Relaxed crystal structures

Ni3GaTe2 (P63/mmc), relaxed in LDA:
{"group": "P6_3/mmc", "cell": {"a": 3.882, "c": 15.668}, "sites": [["Ga", "2c", "1/3", "2/3", 0.25], ["Ni", "2d", "1/3", "2/3", 0.75], ["Ni", "4e", 0, 0, 0.1679], ["Te", "4f", "1/3", "2/3", 0.5915]]}

NiPd2Te6 (P-3m1), relaxed in r2SCAN+rVV10:
{"group": "P-3m1", "cell": {"a": 3.982, "c": 15.637}, "sites": [["Ni", "1a", 0, 0, 0], ["Pd", "2c", 0, 0, 0.3316], ["Te", "2d", "1/3", "2/3", 0.0803], ["Te", "2d", "1/3", "2/3", 0.4215], ["Te", "2d", "1/3", "2/3", 0.7586]]}

NiPtTe2 (R3m), relaxed in r2SCAN+rVV10:
{"group": "R3m", "cell": {"a": 3.88, "c": 20.656}, "sites": [["Ni", "3a", 0, 0, 0.1298], ["Te", "3a", 0, 0, 0.2651], ["Pt", "3a", 0, 0, 0.8698], ["Te", "3a", 0, 0, 0.7412]]}

NiPtTe2 (R3m), relaxed in r2SCAN+rVV10:
{"group": "R3m", "cell": {"a": 3.879, "c": 19.668}, "sites": [["Pt", "3a", 0, 0, 0.3663], ["Te", "3a", 0, 0, 0.101], ["Ni", "3a", 0, 0, 0.6336], ["Te", "3a", 0, 0, 0.9124]]}

NiPdTe2 (R3m), relaxed in r2SCAN:
{"group": "R3m", "cell": {"a": 3.905, "c": 19.885}, "sites": [["Pd", "3a", 0, 0, 0.3655], ["Te", "3a", 0, 0, 0.0999], ["Ni", "3a", 0, 0, 0.6346], ["Te", "3a", 0, 0, 0.9155]]}

NiPd2Te6 (P-31m), relaxed in r2SCAN+rVV10:
{"group": "P-31m", "cell": {"a": 6.918, "c": 5.192}, "sites": [["Ni", "1a", 0, 0, 0], ["Pd", "2c", "1/3", "2/3", 0], ["Te", "6k", 0.3205, 0, 0.2581]]}
